Relaxed structures: Fm-3m ThO2(110) on I-42d CuInS2(110)

2 cells of ThO2(110) on 1 of CuInS2(110), with [1-12] along [1-11]; the film is strained by −0.7% and −1.7% in the plane and +1.3% along its normal. The learned potential PET-MAD placed the film on the substrate, for up to three pairs of terminations. DFT then relaxed up to 6 Å on each side of the interface, with the rest of the substrate held and the rest of the film rigid, and the same atoms of each slab alone.

The interface (12 Cu, 12 In, 40 O, 24 S and 20 Th atoms), relaxed in r2SCAN+rVV10:
108
Lattice="6.7768 0 0 -2.3177 6.3681 0 0 0 56" pbc="T T F"
S 1.046 3.769 7.235
S 5.702 0.843 7.358
Cu -0.854 2.984 8.035
In 1.35 5.997 7.967
Cu 2.058 3.312 9.216
S 4.342 3.916 9.304
In 0.067 0.03 9.384
S 2.329 0.976 9.524
S 1.138 4.064 11.209
In 5.593 3.179 11.318
Cu 1.089 6.367 11.318
S 5.591 0.704 11.443
S 2.187 0.704 13.155
Cu 0 0 13.268
In 2.23 3.184 13.268
S 4.546 4.072 13.381
S 5.705 0.888 15.099
In 3.388 0 15.211
Cu -1.159 3.184 15.211
S 1.028 3.888 15.324
S 4.416 3.888 17.042
In 0 0 17.155
Cu 2.23 3.184 17.155
S 2.316 0.888 17.268
S 1.157 4.072 18.986
Cu 3.388 0 19.099
In -1.159 3.184 19.099
S 5.575 0.704 19.211
S 2.187 0.704 20.929
Cu 0 0 21.042
In 2.23 3.184 21.042
S 4.546 4.072 21.155
S 5.705 0.888 22.873
In 3.388 0 22.985
Cu -1.159 3.184 22.985
S 1.028 3.888 23.098
S 4.375 3.927 24.75
In 6.744 0.034 24.969
S 2.294 0.888 25.025
Cu 2.199 3.193 24.971
In -1.105 3.246 26.719
S 1.217 4.031 26.872
Cu 1.004 6.308 26.853
S 5.457 0.787 26.997
S 2.023 0.596 28.616
S 4.47 4.24 28.663
Cu 6.537 0.21 28.894
In 2.412 2.94 28.905
O 1.403 3.706 30.61
O 5.923 0.537 30.799
O 3.696 2.112 30.944
Th -0.91 2.934 30.939
Th 1.319 6.146 30.902
O -0.722 5.179 31.186
O 0.243 2.168 32.812
Th 2.511 2.93 32.823
O 2.445 5.317 32.803
Th -2.035 6.107 32.801
O 2.548 0.587 32.87
O 4.726 3.689 32.885
O 5.909 0.546 34.828
O 1.364 3.729 34.84
O -0.923 5.332 34.834
Th 1.336 6.123 34.844
O 3.619 2.148 34.856
Th -0.895 2.937 34.854
O 2.525 0.543 36.834
O 0.235 2.148 36.837
Th 2.494 2.937 36.835
O 4.754 3.727 36.834
O 2.464 5.332 36.837
Th -2.053 6.121 36.835
O 5.913 0.543 38.836
O 3.623 2.148 38.839
Th -0.894 2.937 38.837
O 1.366 3.727 38.836
O -0.924 5.332 38.839
Th 1.335 6.121 38.837
O 2.525 0.543 40.839
O 0.235 2.148 40.841
Th 2.494 2.937 40.84
O 4.754 3.727 40.839
O 2.464 5.332 40.841
Th -2.053 6.121 40.84
O 5.913 0.543 42.841
O 3.623 2.148 42.844
Th -0.894 2.937 42.842
O 1.366 3.727 42.841
O -0.924 5.332 42.844
Th 1.335 6.121 42.842
O 2.526 0.544 44.838
O 0.237 2.144 44.836
Th 2.496 2.938 44.82
O 4.755 3.728 44.838
O 2.466 5.328 44.836
Th -2.051 6.122 44.82
O 5.928 0.534 46.832
O 3.609 2.16 46.831
O 1.381 3.718 46.832
O -0.938 5.344 46.831
Th -0.892 2.937 46.951
Th 1.338 6.121 46.951
Th 2.496 2.935 48.655
Th -2.051 6.119 48.655
O 2.462 0.589 48.758
O 0.297 2.099 48.76
O 4.692 3.773 48.758
O 2.527 5.283 48.76

The strained slab of Fm-3m ThO2(110) alone (40 O and 20 Th atoms), relaxed in r2SCAN+rVV10:
60
Lattice="6.7768 0 0 -2.3177 6.3681 0 0 0 32" pbc="T T F"
O 5.813 0.605 7.061
O 3.651 2.119 7.062
O 1.265 3.789 7.061
O -0.896 5.303 7.062
Th -0.93 2.954 7.163
Th 1.299 6.138 7.163
Th 2.458 2.954 8.92
Th -2.089 6.138 8.92
O 2.497 0.553 9.001
O 0.189 2.17 9.001
O 4.727 3.738 9.001
O 2.418 5.354 9.001
O 5.874 0.562 10.998
O 3.588 2.162 10.997
Th -0.931 2.954 11.029
O 1.327 3.746 10.998
O -0.959 5.346 10.997
Th 1.299 6.138 11.029
O 2.488 0.56 12.994
O 0.198 2.165 12.997
Th 2.457 2.954 12.995
O 4.717 3.744 12.994
O 2.427 5.349 12.997
Th -2.09 6.138 12.995
O 5.876 0.56 14.997
O 3.586 2.165 14.999
Th -0.931 2.954 14.998
O 1.329 3.744 14.997
O -0.961 5.349 14.999
Th 1.298 6.138 14.998
O 2.488 0.56 16.999
O 0.198 2.165 17.002
Th 2.457 2.954 17
O 4.717 3.744 16.999
O 2.427 5.349 17.002
Th -2.09 6.138 17
O 5.876 0.56 19.001
O 3.586 2.165 19.004
Th -0.931 2.954 19.002
O 1.329 3.744 19.001
O -0.961 5.349 19.004
Th 1.298 6.138 19.002
O 2.488 0.561 20.998
O 0.2 2.161 20.997
Th 2.459 2.955 20.98
O 4.718 3.745 20.998
O 2.429 5.345 20.997
Th -2.089 6.139 20.98
O 5.891 0.551 22.993
O 3.572 2.177 22.991
O 1.344 3.735 22.993
O -0.975 5.361 22.991
Th -0.929 2.954 23.111
Th 1.301 6.138 23.111
Th 2.459 2.952 24.816
Th -2.089 6.136 24.816
O 2.425 0.606 24.918
O 0.26 2.116 24.92
O 4.654 3.79 24.918
O 2.49 5.3 24.92
